Relaxed structures from a DFT study of tBuNH2 adsorbed on bare Ir(111)

They can include metastable forms and reference structures, such as a clean host or a free molecule. Learned potentials proposed many of the starting structures, and made any amorphous part.

A slab (C4H11Ir64N), relaxed in r2SCAN+rVV10 with the first 32 atoms held:
80
Lattice="10.8437 0 0 -5.4218 9.3909 0 0 0 28" pbc="T T F"
Ir 0 1.565 5
Ir 2.711 1.565 5
Ir 5.422 1.565 5
Ir 8.133 1.565 5
Ir -1.355 3.913 5
Ir 1.355 3.913 5
Ir 4.066 3.913 5
Ir 6.777 3.913 5
Ir -2.711 6.261 5
Ir 0 6.261 5
Ir 2.711 6.261 5
Ir 5.422 6.261 5
Ir -4.066 8.608 5
Ir -1.355 8.608 5
Ir 1.355 8.608 5
Ir 4.066 8.608 5
Ir 1.355 0.783 7.213
Ir 4.066 0.783 7.213
Ir 6.777 0.783 7.213
Ir 9.488 0.783 7.213
Ir 0 3.13 7.213
Ir 2.711 3.13 7.213
Ir 5.422 3.13 7.213
Ir 8.133 3.13 7.213
Ir -1.355 5.478 7.213
Ir 1.355 5.478 7.213
Ir 4.066 5.478 7.213
Ir 6.777 5.478 7.213
Ir -2.711 7.826 7.213
Ir 0 7.826 7.213
Ir 2.711 7.826 7.213
Ir 5.422 7.826 7.213
Ir -1.35 2.345 9.39
Ir 1.361 2.345 9.391
Ir 4.074 2.346 9.387
Ir 6.782 2.349 9.392
Ir -2.71 4.695 9.392
Ir 0.005 4.692 9.39
Ir 2.72 4.695 9.39
Ir 5.425 4.706 9.417
Ir -1.354 7.039 9.391
Ir 1.361 7.042 9.386
Ir 4.079 7.036 9.415
Ir 6.769 7.035 9.418
Ir -5.417 9.383 9.39
Ir -2.706 9.385 9.387
Ir 0.006 9.387 9.387
Ir 2.715 9.387 9.386
Ir 0.005 1.564 11.565
Ir 2.717 1.562 11.565
Ir 5.423 1.56 11.562
Ir 8.137 1.56 11.562
Ir -1.345 3.907 11.564
Ir 1.359 3.909 11.565
Ir 4.053 3.897 11.558
Ir 6.793 3.889 11.561
Ir -2.682 6.259 11.56
Ir 0.007 6.26 11.562
Ir 2.691 6.252 11.559
Ir -4.059 8.628 11.558
Ir -1.35 8.61 11.561
Ir 1.358 8.607 11.563
Ir 4.064 8.63 11.559
Ir 5.44 6.25 11.68
N 5.199 6.37 13.829
H 6.825 4.099 13.962
H 4.284 5.934 13.954
H -2.85 6.288 13.973
H 5.044 7.37 13.961
H 5.29 3.872 14.817
H -3.527 7.686 14.82
C 6.254 4.384 14.857
C 6.092 5.891 14.945
C -3.412 6.6 14.864
H 6.808 4.021 15.725
H -2.807 6.347 15.737
C 5.375 6.267 16.245
H 4.398 5.781 16.309
H 5.231 7.348 16.314
H 5.968 5.95 17.104

A slab (C4H11Ir64N), relaxed in r2SCAN+rVV10 with the first 32 atoms held:
80
Lattice="10.8437 0 0 -5.4218 9.3909 0 0 0 28" pbc="T T F"
Ir 0 1.565 5
Ir 2.711 1.565 5
Ir 5.422 1.565 5
Ir 8.133 1.565 5
Ir -1.355 3.913 5
Ir 1.355 3.913 5
Ir 4.066 3.913 5
Ir 6.777 3.913 5
Ir -2.711 6.261 5
Ir 0 6.261 5
Ir 2.711 6.261 5
Ir 5.422 6.261 5
Ir -4.066 8.608 5
Ir -1.355 8.608 5
Ir 1.355 8.608 5
Ir 4.066 8.608 5
Ir 1.355 0.783 7.213
Ir 4.066 0.783 7.213
Ir 6.777 0.783 7.213
Ir 9.488 0.783 7.213
Ir 0 3.13 7.213
Ir 2.711 3.13 7.213
Ir 5.422 3.13 7.213
Ir 8.133 3.13 7.213
Ir -1.355 5.478 7.213
Ir 1.355 5.478 7.213
Ir 4.066 5.478 7.213
Ir 6.777 5.478 7.213
Ir -2.711 7.826 7.213
Ir 0 7.826 7.213
Ir 2.711 7.826 7.213
Ir 5.422 7.826 7.213
Ir -1.349 2.345 9.389
Ir 1.361 2.342 9.39
Ir 4.071 2.34 9.39
Ir 6.78 2.341 9.392
Ir -2.703 4.692 9.384
Ir 0.004 4.694 9.389
Ir 2.716 4.692 9.389
Ir 5.427 4.692 9.391
Ir -4.056 7.042 9.39
Ir 1.356 7.04 9.39
Ir 4.072 7.039 9.391
Ir -1.351 7.051 9.417
Ir -5.415 9.389 9.386
Ir -2.697 9.382 9.417
Ir -0.007 9.38 9.415
Ir 2.711 9.385 9.393
Ir 0.002 1.563 11.564
Ir 2.704 1.586 11.562
Ir 5.431 1.581 11.557
Ir 8.141 1.565 11.563
Ir -1.353 3.909 11.563
Ir 1.359 3.91 11.563
Ir 4.07 3.915 11.562
Ir 6.784 3.912 11.564
Ir -2.723 6.242 11.556
Ir 0.017 6.236 11.562
Ir 2.718 6.254 11.563
Ir 5.426 6.257 11.564
Ir -4.087 8.599 11.559
Ir 1.383 8.602 11.559
Ir 4.073 8.606 11.563
Ir -1.34 8.609 11.677
N -1.58 8.491 13.827
H 5.46 1.378 13.961
H -1.731 7.491 13.959
H 1.215 8.586 13.969
H -2.496 8.924 13.953
H 3.923 1.598 14.815
H 0.545 7.184 14.817
C 4.89 1.09 14.856
C 0.656 8.271 14.861
C -0.687 8.973 14.943
H 5.442 1.455 15.724
H 1.261 8.527 15.732
C -1.402 8.593 16.243
H -1.54 7.511 16.312
H -2.382 9.073 16.306
H -0.811 8.914 17.102

A slab (C4H11Ir64N), relaxed in rev-vdW-DF2 with the first 32 atoms held:
80
Lattice="10.9141 0 0 -5.4571 9.4519 0 0 0 28.182" pbc="T T F"
Ir 0 1.575 5.033
Ir 2.729 1.575 5.033
Ir 5.457 1.575 5.033
Ir 8.186 1.575 5.033
Ir -1.364 3.938 5.033
Ir 1.364 3.938 5.033
Ir 4.092 3.938 5.033
Ir 6.821 3.938 5.033
Ir -2.729 6.302 5.033
Ir 0 6.302 5.033
Ir 2.729 6.302 5.033
Ir 5.457 6.302 5.033
Ir -4.092 8.664 5.033
Ir -1.364 8.664 5.033
Ir 1.364 8.664 5.033
Ir 4.092 8.664 5.033
Ir 1.364 0.788 7.26
Ir 4.092 0.788 7.26
Ir 6.821 0.788 7.26
Ir 9.55 0.788 7.26
Ir 0 3.15 7.26
Ir 2.729 3.15 7.26
Ir 5.457 3.15 7.26
Ir 8.186 3.15 7.26
Ir -1.364 5.514 7.26
Ir 1.364 5.514 7.26
Ir 4.092 5.514 7.26
Ir 6.821 5.514 7.26
Ir -2.729 7.877 7.26
Ir 0 7.877 7.26
Ir 2.729 7.877 7.26
Ir 5.457 7.877 7.26
Ir 5.461 4.724 9.45
Ir 4.096 7.087 9.449
Ir -5.452 9.449 9.45
Ir -2.725 9.448 9.447
Ir 2.735 9.448 9.445
Ir -1.358 2.365 9.452
Ir 1.368 2.365 9.453
Ir 4.098 2.361 9.452
Ir 6.826 2.361 9.452
Ir -2.721 4.727 9.451
Ir 0.005 4.74 9.477
Ir 2.73 4.728 9.451
Ir -4.086 7.087 9.451
Ir -1.35 7.082 9.477
Ir 1.358 7.082 9.478
Ir 0.005 9.445 9.45
Ir 0.003 1.569 11.639
Ir 2.732 1.572 11.638
Ir 5.461 1.575 11.64
Ir 8.189 1.571 11.639
Ir -1.375 3.923 11.632
Ir 1.382 3.918 11.634
Ir 4.101 3.936 11.639
Ir 6.821 3.935 11.638
Ir -2.751 6.298 11.637
Ir 2.758 6.299 11.637
Ir 5.46 6.301 11.639
Ir -4.091 8.665 11.639
Ir -1.369 8.688 11.634
Ir 1.374 8.686 11.631
Ir 4.096 8.665 11.639
Ir 0.006 6.288 11.75
N 0.003 6.58 13.915
H -0.82 7.19 14.032
H 0.82 7.197 14.032
H -1.248 4.084 14.077
H 1.265 4.091 14.071
H 2.18 5.344 14.95
C -1.25 4.723 14.981
C 1.268 4.727 14.977
H -2.164 5.337 14.954
C 0.007 5.58 15.051
H 1.319 4.06 15.85
H -1.299 4.058 15.856
C 0.009 6.413 16.343
H -0.886 7.052 16.402
H 0.902 7.055 16.398
H 0.012 5.749 17.219

A slab (C4H11Ir64N), relaxed in vdW-DF2 with the first 32 atoms held:
80
Lattice="11.2731 0 0 -5.6365 9.7628 0 0 0 29.1088" pbc="T T F"
Ir 0 1.627 5.198
Ir 2.818 1.627 5.198
Ir 5.637 1.627 5.198
Ir 8.455 1.627 5.198
Ir -1.409 4.068 5.198
Ir 1.409 4.068 5.198
Ir 4.227 4.068 5.198
Ir 7.045 4.068 5.198
Ir -2.818 6.509 5.198
Ir 0 6.509 5.198
Ir 2.818 6.509 5.198
Ir 5.637 6.509 5.198
Ir -4.227 8.949 5.198
Ir -1.409 8.949 5.198
Ir 1.409 8.949 5.198
Ir 4.227 8.949 5.198
Ir 1.409 0.814 7.499
Ir 4.227 0.814 7.499
Ir 7.045 0.814 7.499
Ir 9.864 0.814 7.499
Ir 0 3.254 7.499
Ir 2.818 3.254 7.499
Ir 5.637 3.254 7.499
Ir 8.455 3.254 7.499
Ir -1.409 5.695 7.499
Ir 1.409 5.695 7.499
Ir 4.227 5.695 7.499
Ir 7.045 5.695 7.499
Ir -2.818 8.136 7.499
Ir 0 8.136 7.499
Ir 2.818 8.136 7.499
Ir 5.637 8.136 7.499
Ir 2.821 9.76 9.749
Ir -1.405 2.445 9.756
Ir 1.409 2.445 9.757
Ir 4.23 2.441 9.757
Ir 7.047 2.44 9.757
Ir -2.812 4.885 9.756
Ir 0.002 4.904 9.793
Ir 2.816 4.886 9.756
Ir 5.638 4.88 9.756
Ir -4.223 7.322 9.756
Ir -1.398 7.317 9.789
Ir 1.397 7.315 9.792
Ir 4.226 7.322 9.755
Ir -5.635 9.762 9.755
Ir -2.818 9.76 9.752
Ir 0.002 9.755 9.756
Ir 0.001 1.623 12.02
Ir 2.82 1.625 12.02
Ir 5.639 1.627 12.021
Ir 8.457 1.623 12.021
Ir -1.424 4.049 12.009
Ir 1.428 4.042 12.011
Ir 4.234 4.065 12.021
Ir 7.044 4.065 12.02
Ir -2.849 6.504 12.018
Ir 2.851 6.508 12.018
Ir 5.638 6.509 12.021
Ir -4.228 8.95 12.02
Ir -1.419 8.98 12.014
Ir 1.419 8.976 12.012
Ir 4.228 8.951 12.021
Ir 0.007 6.487 12.159
N -0.035 6.817 14.422
H -0.895 7.362 14.518
H 0.727 7.49 14.526
H -1.13 4.244 14.678
H 1.413 4.417 14.685
H -2.115 5.44 15.534
H 2.222 5.755 15.512
C -1.17 4.89 15.559
C 1.367 5.074 15.557
C 0.036 5.843 15.609
H -1.168 4.251 16.445
H 1.468 4.455 16.451
C -0.027 6.714 16.89
H -0.958 7.287 16.93
H 0.812 7.413 16.932
H 0.017 6.078 17.776
